Relaxed crystal structures

Li6Mn2O7 (P-1), relaxed in r2SCAN+U:
{"group": "P-1", "cell": {"a": 4.908, "b": 4.94, "c": 5.685, "alpha": 88.2, "beta": 73.24, "gamma": 78.19}, "sites": [["Li", "2i", 0.265, 0.5797, 0.4396], ["Li", "2i", 0.2762, 0.1309, 0.1681], ["Li", "2i", 0.2967, 0.1409, 0.691], ["Mn", "2i", 0.2453, 0.6378, 0.931], ["O", "1a", 0, 0, 0], ["O", "2i", 0.0048, 0.505, 0.771], ["O", "2i", 0.4635, 0.7604, 0.6442], ["O", "2i", 0.4858, 0.717, 0.1192]]}

Li6Mn2O7 (C2/c), relaxed in r2SCAN+U:
{"group": "C2/c", "cell": {"a": 9.785, "b": 5.599, "c": 9.416, "beta": 101.37}, "sites": [["Mn", "8f", 0.1844, 0.1243, 0.369], ["Li", "8f", 0.2049, 0.6319, 0.3846], ["Li", "8f", 0.4303, 0.4038, 0.3865], ["Li", "8f", 0.4319, 0.8558, 0.3989], ["O", "4e", 0, 0.1552, 0.25], ["O", "8f", 0.2471, 0.3915, 0.2487], ["O", "8f", 0.3615, 0.137, 0.4992], ["O", "8f", 0.1229, 0.8867, 0.4713]]}
